Relaxed structures from a DFT study of these cases:
- the reaction N-H* + Ru(tmm)(CO)3 → N-Ru(CO)3(tmm·H)* (Ru(tmm)(CO)3 = tricarbonyl(trimethylenemethane)ruthenium) at a full inhibitor layer of acetic acid (bound by AcOH + NH2* → C2H3O2* + NH3; 4.3 per nm²), less one molecule per cell, on amorphous Si3N4 with 4.3 NH2 and 4.3 NH per nm²
- tricarbonyl(trimethylenemethane)ruthenium adsorbed on a full inhibitor layer of acetic acid (bound by AcOH + NH2* → C2H3O2* + NH3; 4.3 per nm²), less one molecule per cell, on amorphous Si3N4 with 4.3 NH2 and 4.3 NH per nm²
- the reaction Ru(tmm)(CO)3 → Ru(tmm)(CO)2* + CO (Ru(tmm)(CO)3 = tricarbonyl(trimethylenemethane)ruthenium) at a full inhibitor layer of acetic acid (bound by AcOH + NH2* → C2H3O2* + NH3; 4.3 per nm²), less one molecule per cell, on amorphous Si3N4 with 4.3 NH2 and 4.3 NH per nm²
- the reaction [C2H3O2]* + Ru(tmm)(CO)3 → [C2H3O2]Ru(tmm)(CO)2* + CO (Ru(tmm)(CO)3 = tricarbonyl(trimethylenemethane)ruthenium) at a full inhibitor layer of acetic acid (bound by AcOH + NH2* → C2H3O2* + NH3; 4.3 per nm²), less one molecule per cell, on amorphous Si3N4 with 4.3 NH2 and 4.3 NH per nm²
- the reaction Ru(tmm)(CO)3 → Ru(tmm)(CO)2* + CO (Ru(tmm)(CO)3 = tricarbonyl(trimethylenemethane)ruthenium) at a full inhibitor layer of acetic acid (bound by AcOH + NH2* → C2H3O2* + NH3; 4.3 per nm²) on amorphous Si3N4 with 4.3 NH2 and 4.3 NH per nm²
- the reaction [C2H3O2]* + Ru(tmm)(CO)3 → [C2H3O2]Ru(tmm)(CO)2* + CO (Ru(tmm)(CO)3 = tricarbonyl(trimethylenemethane)ruthenium) at a full inhibitor layer of acetic acid (bound by AcOH + NH2* → C2H3O2* + NH3; 4.3 per nm²) on amorphous Si3N4 with 4.3 NH2 and 4.3 NH per nm²
- tricarbonyl(trimethylenemethane)ruthenium adsorbed on a full inhibitor layer of acetic acid (bound by AcOH + NH2* → C2H3O2* + NH3; 4.3 per nm²) on amorphous Si3N4 with 4.3 NH2 and 4.3 NH per nm²
- the reaction N-H* + Ru(tmm)(CO)3 → N-Ru(CO)3(tmm·H)* (Ru(tmm)(CO)3 = tricarbonyl(trimethylenemethane)ruthenium) at a full inhibitor layer of acetic acid (bound by AcOH + NH2* → C2H3O2* + NH3; 4.3 per nm²) on amorphous Si3N4 with 4.3 NH2 and 4.3 NH per nm²

They can include metastable forms and reference structures, such as a clean host or a free molecule. Learned potentials proposed many of the starting structures, and made any amorphous part.

A slab (C15H38N42O11RuSi31), relaxed in r2SCAN+rVV10 with the first 39 atoms held:
138
Lattice="10.7284 0 0 0.5929 10.8538 0 0 0 27.5" pbc="T T F"
H 2.188 4.547 6
H 5.754 2.33 6.18
H 10.494 4.261 6.169
H 3.997 7.335 6.398
H 6.981 8.052 6.417
H 3.483 2.948 6.589
H 6.258 10.457 6.727
H 5.228 4.859 6.786
Si 1.007 4.577 6.898
H 1.956 8.568 7.009
H 10.335 1.802 7.178
N 3.734 6.919 7.282
Si 5.192 1.868 7.478
N 3.711 2.662 7.536
N 8.811 6.255 7.483
H 2.967 10.382 7.474
N 5.474 0.144 7.553
H 8.732 0.884 7.605
H 11.187 8.916 7.608
N 0.959 6.191 7.706
Si 7.428 7.49 7.714
N 8.138 0.096 7.828
Si 4.791 5.75 7.882
Si 2.231 7.385 7.867
N 10.335 8.554 8.019
N 1.193 3.546 8.275
Si 10.277 6.88 8.401
N 3.258 10.443 8.433
Si 10.619 2.415 8.501
N 6.178 6.616 8.522
Si 6.697 0.455 8.707
N 6.376 2.136 8.839
Si 2.889 3.427 8.774
Si 9.291 9.658 8.783
Si 8.696 4.95 8.914
N 7.897 8.588 8.904
N 9.094 3.269 8.985
N 3.942 4.813 9.137
N 2.371 7.853 9.543
Si 2.249 0.794 9.612
N 0.529 1.14 9.582
Si 3.465 9.266 9.643
Si 7.487 3.034 9.837
N 9.815 5.954 9.789
N 7.271 4.743 9.884
N 3.095 2.248 9.968
N 4.962 8.648 10.035
Si 6.622 8.921 10.024
Si 6.42 6.202 10.21
N 7.112 10.525 10.338
N 9.655 10.49 10.322
Si 3.946 5.093 10.826
N 3.379 10.565 10.82
Si 10.527 0.239 10.927
Si 1.951 7.088 11.121
N 7.047 7.594 11.06
N 5.014 6.299 11.243
N 2.312 5.355 11.255
N 7.757 2.461 11.464
Si 10.042 5.753 11.459
Si 8.435 10.278 11.504
Si 3.698 2.441 11.568
N 4.7 3.776 11.582
Si 4.673 7.947 11.647
N 0.939 9.66 11.675
N 10.558 4.12 11.843
N 11.105 7.055 11.796
N 4.739 1.234 12.163
N 3.012 8.004 12.174
N 10.478 1.368 12.294
Si 9.413 2.789 12.3
Si 1.488 4.234 12.294
Si 4.337 10.701 12.27
N 8.947 8.818 12.412
Si 6.441 1.677 12.474
N 2.245 2.69 12.493
H 4.939 4.075 12.526
N 8.686 5.979 12.473
Si 7.917 7.462 12.481
Si 10.634 8.554 12.552
N 5.244 9.285 12.613
N 7.395 0.338 12.866
Si 2.082 9.345 12.948
Si 1.3 1.42 13.166
H 8.514 5.246 13.167
N 2.902 10.843 13.345
H 5.647 9.203 13.534
H 7.806 10.657 13.702
N 8.944 3.374 13.83
O 6.236 2.608 13.874
O 1.575 4.867 13.886
O 3.814 5.146 13.893
O 6.975 7.605 13.866
N 0.846 8.735 14.018
H 8.087 3.09 14.272
H 9.691 3.489 14.498
C 2.744 5.185 14.458
H 9.583 6.765 14.482
O 0.799 1.943 14.691
C 6.583 6.781 14.86
C 5.816 2 15.016
O 6.984 5.654 14.994
O 5.611 0.81 15.085
H 10.967 6.02 15.245
H 4.655 7.557 15.216
C 9.625 0.159 15.443
O 8.858 1.005 15.434
C 9.988 6.439 15.432
H 8.442 8.625 15.447
O 2.792 2.432 15.619
C 1.591 2.376 15.687
H 5.168 3.849 15.817
H 9.317 5.654 15.794
H 2.395 6.723 15.842
C 5.602 7.472 15.757
C 2.62 5.653 15.872
H 5.931 8.485 15.992
C 5.709 2.965 16.147
Ru 11.149 9.465 16.059
C 2.31 9.867 16.179
C 9.088 8.611 16.316
H 6.713 3.299 16.419
H 1.817 5.144 16.395
H 3.564 5.497 16.387
C 9.993 7.526 16.443
O 3.41 10.06 16.41
H 10.81 3.574 16.612
H 5.448 6.897 16.666
C 0.784 2.784 16.887
H 5.218 2.489 16.99
H 0.185 1.945 17.241
H 8.686 9.104 17.194
H 0.998 6.764 17.445
C 10.982 7.546 17.438
H 1.442 3.126 17.682
C 10.92 10.204 17.755
H 10.786 7.99 18.405
O 10.793 10.707 18.779

A slab (C8H32N42O8Si31), relaxed in r2SCAN+rVV10 with the first 39 atoms held:
121
Lattice="10.7284 0 0 0.5929 10.8538 0 0 0 25" pbc="T T F"
H 2.188 4.547 6
H 5.754 2.33 6.18
H 10.494 4.261 6.169
H 3.997 7.335 6.398
H 6.981 8.052 6.418
H 3.483 2.948 6.589
H 6.258 10.457 6.727
H 5.228 4.859 6.786
Si 1.007 4.577 6.898
H 1.956 8.568 7.009
H 10.335 1.802 7.179
N 3.734 6.919 7.282
Si 5.192 1.868 7.478
N 3.711 2.662 7.536
N 8.811 6.255 7.483
H 2.967 10.382 7.474
N 5.474 0.144 7.553
H 8.732 0.884 7.606
H 11.187 8.916 7.608
N 0.959 6.191 7.706
Si 7.428 7.49 7.714
N 8.138 0.096 7.828
Si 4.791 5.75 7.882
Si 2.231 7.385 7.867
N 10.335 8.554 8.019
N 1.193 3.546 8.275
Si 10.277 6.88 8.401
N 3.258 10.443 8.433
Si 10.619 2.415 8.501
N 6.178 6.616 8.522
Si 6.697 0.455 8.707
N 6.376 2.136 8.839
Si 2.889 3.427 8.774
Si 9.291 9.658 8.783
Si 8.696 4.95 8.914
N 7.897 8.588 8.904
N 9.094 3.269 8.985
N 3.942 4.813 9.137
N 2.371 7.853 9.543
Si 2.26 0.797 9.614
N 0.539 1.141 9.565
Si 3.478 9.263 9.639
Si 7.492 3.033 9.834
N 9.803 5.959 9.784
N 7.27 4.741 9.884
N 3.085 2.263 9.991
N 4.977 8.646 10.031
Si 6.636 8.919 10.035
Si 6.419 6.199 10.213
N 7.107 10.531 10.343
N 9.647 10.515 10.315
Si 3.932 5.091 10.829
N 3.404 10.563 10.813
Si 10.523 0.265 10.903
Si 1.961 7.075 11.108
N 7.037 7.589 11.083
N 5.007 6.291 11.233
N 2.301 5.344 11.275
Si 10.031 5.751 11.448
N 7.763 2.463 11.458
Si 8.431 10.319 11.511
Si 3.667 2.451 11.609
N 4.657 3.796 11.638
Si 4.701 7.941 11.64
N 0.953 9.683 11.63
N 11.104 7.058 11.749
N 10.524 4.111 11.812
N 3.03 7.998 12.148
N 4.742 1.254 12.182
N 10.479 1.367 12.271
Si 9.414 2.779 12.298
Si 1.445 4.229 12.308
Si 4.366 10.705 12.262
Si 10.631 8.566 12.447
N 8.949 8.846 12.374
Si 6.443 1.719 12.486
N 2.216 2.698 12.545
N 8.706 5.999 12.492
Si 7.93 7.484 12.503
H 4.894 4.107 12.578
N 5.267 9.281 12.614
N 7.399 0.379 12.888
Si 2.129 9.36 12.858
Si 1.28 1.393 13.191
H 8.595 5.307 13.231
N 2.928 10.837 13.321
H 5.532 9.148 13.581
H 7.838 10.696 13.729
O 6.245 2.741 13.815
N 9.002 3.31 13.879
O 1.334 4.895 13.874
O 6.934 7.499 13.862
N 0.857 8.793 13.887
O 3.533 5.259 14.174
H 8.385 2.743 14.439
H 9.814 3.571 14.425
C 2.393 5.298 14.585
H 0.929 8.113 14.629
O 0.736 1.75 14.736
C 5.828 2.228 15.001
C 7.347 7.199 15.114
O 5.688 1.041 15.181
O 8.504 7.008 15.396
O 2.672 2.414 15.68
H 4.871 3.994 15.652
H 5.399 6.527 15.657
C 1.507 2.118 15.777
C 5.625 3.297 16.022
C 2.021 5.781 15.956
H 0.982 6.101 16.007
H 6.556 3.856 16.147
C 6.192 7.157 16.067
H 5.784 8.166 16.17
H 2.695 6.581 16.259
H 2.164 4.946 16.647
H 10.585 2.777 16.961
H 5.304 2.858 16.96
H 6.518 6.798 17.039
C 0.725 2.123 17.057
H 0.344 1.118 17.247
H 1.354 2.448 17.88

A slab (C15H38N42O11RuSi31), relaxed in r2SCAN+rVV10 with the first 39 atoms held:
138
Lattice="10.7284 0 0 0.5929 10.8538 0 0 0 27.5" pbc="T T F"
H 2.188 4.547 6
H 5.754 2.33 6.18
H 10.494 4.261 6.169
H 3.997 7.335 6.398
H 6.981 8.052 6.417
H 3.483 2.948 6.589
H 6.258 10.457 6.727
H 5.228 4.859 6.786
Si 1.007 4.577 6.898
H 1.956 8.568 7.009
H 10.335 1.802 7.178
N 3.734 6.919 7.282
Si 5.192 1.868 7.478
N 3.711 2.662 7.536
N 8.811 6.255 7.483
H 2.967 10.382 7.474
N 5.474 0.144 7.553
H 8.732 0.884 7.605
H 11.187 8.916 7.608
N 0.959 6.191 7.706
Si 7.428 7.49 7.714
N 8.138 0.096 7.828
Si 4.791 5.75 7.882
Si 2.231 7.385 7.867
N 10.335 8.554 8.019
N 1.193 3.546 8.275
Si 10.277 6.88 8.401
N 3.258 10.443 8.433
Si 10.619 2.415 8.501
N 6.178 6.616 8.522
Si 6.697 0.455 8.707
N 6.376 2.136 8.839
Si 2.889 3.427 8.774
Si 9.291 9.658 8.783
Si 8.696 4.95 8.914
N 7.897 8.588 8.904
N 9.094 3.269 8.985
N 3.942 4.813 9.137
N 2.371 7.853 9.543
Si 2.256 0.797 9.613
N 0.535 1.137 9.562
Si 3.479 9.263 9.636
Si 7.494 3.032 9.836
N 9.801 5.959 9.788
N 7.272 4.74 9.887
N 3.082 2.262 9.99
N 4.977 8.644 10.031
Si 6.638 8.915 10.035
Si 6.419 6.197 10.21
N 7.105 10.528 10.343
N 9.644 10.508 10.321
Si 3.929 5.095 10.829
N 3.402 10.562 10.81
Si 10.52 0.266 10.905
Si 1.957 7.076 11.108
N 7.057 7.578 11.069
N 5.008 6.295 11.235
N 2.297 5.346 11.271
N 7.764 2.462 11.46
Si 10.035 5.75 11.455
Si 8.424 10.323 11.516
Si 3.662 2.454 11.608
N 4.655 3.797 11.631
Si 4.689 7.943 11.64
N 0.948 9.685 11.639
N 11.1 7.064 11.749
N 10.525 4.113 11.817
N 4.739 1.259 12.18
N 3.025 7.998 12.152
N 10.477 1.369 12.265
Si 9.415 2.779 12.305
Si 1.447 4.23 12.315
Si 4.364 10.71 12.254
N 8.941 8.848 12.394
Si 6.438 1.728 12.487
N 2.214 2.694 12.548
N 8.728 6.007 12.528
Si 7.934 7.478 12.493
Si 10.629 8.568 12.455
H 4.891 4.105 12.571
N 5.269 9.288 12.6
N 7.385 0.381 12.892
Si 2.128 9.363 12.864
Si 1.27 1.392 13.198
H 8.596 5.299 13.25
N 2.936 10.837 13.321
H 5.537 9.171 13.567
H 7.796 10.678 13.716
O 6.246 2.768 13.802
O 6.868 7.491 13.803
N 9.018 3.294 13.893
O 1.356 4.9 13.875
N 0.857 8.794 13.896
O 3.568 5.212 14.11
H 9.838 3.518 14.446
H 8.407 2.717 14.452
C 2.444 5.252 14.571
O 0.747 1.68 14.744
H 0.943 8.131 14.652
C 5.82 2.282 14.995
C 6.978 7.145 15.074
O 5.64 1.1 15.182
H 4.906 6.792 15.224
O 8.04 6.756 15.539
H 4.93 4.087 15.633
C 1.568 1.778 15.828
O 2.541 2.487 15.837
C 5.689 7.287 15.804
H 5.441 8.351 15.88
C 5.657 3.364 16.008
C 2.131 5.686 15.965
C 8.358 9.967 15.968
H 6.609 3.889 16.135
H 1.103 6.02 16.053
H 2.821 6.464 16.287
H 2.261 4.814 16.611
H 1.681 10.734 16.625
O 8.938 10.647 16.652
H 5.76 6.861 16.798
O 10.226 3.795 16.877
C 1.094 0.922 16.954
H 5.32 2.944 16.951
C 9.693 4.801 17.067
H 10.791 1.179 17.195
C 10.27 7.573 17.342
O 11.175 8.289 17.341
Ru 8.831 6.388 17.585
H 1.734 1.046 17.822
H 6.138 5.556 18.302
H 6.634 8.04 18.474
C 7.133 5.387 18.693
C 7.602 7.769 18.878
H 7.344 4.367 18.992
H 8.166 8.58 19.323
C 7.804 6.447 19.375
C 9.175 6.149 19.7
H 9.426 5.139 20.002
H 9.781 6.929 20.144

A slab (C14H38N42O10RuSi31), relaxed in r2SCAN+rVV10 with the first 39 atoms held:
136
Lattice="10.7284 0 0 0.5929 10.8538 0 0 0 27.5" pbc="T T F"
H 2.188 4.547 6
H 5.754 2.33 6.18
H 10.494 4.261 6.169
H 3.997 7.335 6.398
H 6.981 8.052 6.417
H 3.483 2.948 6.589
H 6.258 10.457 6.727
H 5.228 4.859 6.786
Si 1.007 4.577 6.898
H 1.956 8.568 7.009
H 10.335 1.802 7.178
N 3.734 6.919 7.282
Si 5.192 1.868 7.478
N 3.711 2.662 7.536
N 8.811 6.255 7.483
H 2.967 10.382 7.474
N 5.474 0.144 7.553
H 8.732 0.884 7.605
H 11.187 8.916 7.608
N 0.959 6.191 7.706
Si 7.428 7.49 7.714
N 8.138 0.096 7.828
Si 4.791 5.75 7.882
Si 2.231 7.385 7.867
N 10.335 8.554 8.019
N 1.193 3.546 8.275
Si 10.277 6.88 8.401
N 3.258 10.443 8.433
Si 10.619 2.415 8.501
N 6.178 6.616 8.522
Si 6.697 0.455 8.707
N 6.376 2.136 8.839
Si 2.889 3.427 8.774
Si 9.291 9.658 8.783
Si 8.696 4.95 8.914
N 7.897 8.588 8.904
N 9.094 3.269 8.985
N 3.942 4.813 9.137
N 2.371 7.853 9.543
Si 2.255 0.796 9.612
N 0.534 1.136 9.562
Si 3.479 9.263 9.636
Si 7.493 3.032 9.836
N 9.8 5.96 9.789
N 7.272 4.741 9.887
N 3.081 2.262 9.989
N 4.977 8.645 10.032
Si 6.638 8.916 10.036
Si 6.419 6.197 10.21
N 7.107 10.528 10.345
N 9.645 10.505 10.321
Si 3.93 5.095 10.829
N 3.401 10.562 10.809
Si 10.52 0.265 10.905
Si 1.957 7.075 11.108
N 7.058 7.579 11.069
N 5.009 6.295 11.235
N 2.298 5.346 11.271
N 7.761 2.465 11.461
Si 10.035 5.751 11.455
Si 8.426 10.319 11.518
Si 3.663 2.454 11.607
N 4.656 3.797 11.631
Si 4.689 7.943 11.639
N 0.949 9.685 11.638
N 11.101 7.063 11.748
N 10.525 4.113 11.815
N 4.741 1.257 12.175
N 3.025 7.998 12.152
N 10.476 1.37 12.264
Si 9.414 2.779 12.303
Si 1.446 4.229 12.314
Si 4.364 10.71 12.253
N 8.943 8.846 12.399
Si 6.438 1.724 12.488
N 2.215 2.694 12.547
N 8.728 6.007 12.529
Si 7.934 7.477 12.495
Si 10.631 8.567 12.457
H 4.888 4.104 12.573
N 5.268 9.287 12.601
N 7.391 0.381 12.89
Si 2.129 9.364 12.863
Si 1.27 1.392 13.196
H 8.596 5.292 13.246
N 2.936 10.838 13.319
H 5.521 9.169 13.572
H 7.846 10.707 13.74
O 6.24 2.746 13.816
O 6.869 7.489 13.807
N 9.012 3.301 13.888
O 1.353 4.903 13.873
N 0.86 8.795 13.895
O 3.565 5.199 14.11
H 8.378 2.744 14.44
H 9.827 3.515 14.451
C 2.44 5.256 14.567
O 0.745 1.682 14.74
H 0.942 8.139 14.658
C 5.802 2.235 14.997
C 6.98 7.138 15.079
O 5.625 1.05 15.161
H 4.926 6.674 15.207
O 8.057 6.811 15.556
H 4.903 4.03 15.651
C 1.556 1.787 15.829
O 2.535 2.489 15.841
C 5.679 7.204 15.797
H 5.372 8.251 15.881
C 5.624 3.301 16.025
C 2.127 5.713 15.953
H 1.11 6.085 16.028
H 6.574 3.822 16.177
H 2.841 6.468 16.277
H 2.216 4.842 16.608
H 1.733 10.747 16.659
H 5.767 6.775 16.787
O 10.254 3.813 16.85
C 1.068 0.942 16.957
H 5.271 2.866 16.955
H 10.742 1.144 17.138
C 9.71 4.812 17.052
C 10.235 7.592 17.384
O 11.123 8.329 17.384
Ru 8.821 6.37 17.604
H 1.657 1.122 17.852
H 6.136 5.466 18.282
H 6.586 7.951 18.518
C 7.134 5.305 18.671
H 7.362 4.282 18.945
C 7.555 7.69 18.926
C 7.78 6.358 19.386
H 8.1 8.499 19.396
C 9.154 6.077 19.712
H 9.422 5.065 19.989
H 9.744 6.856 20.181
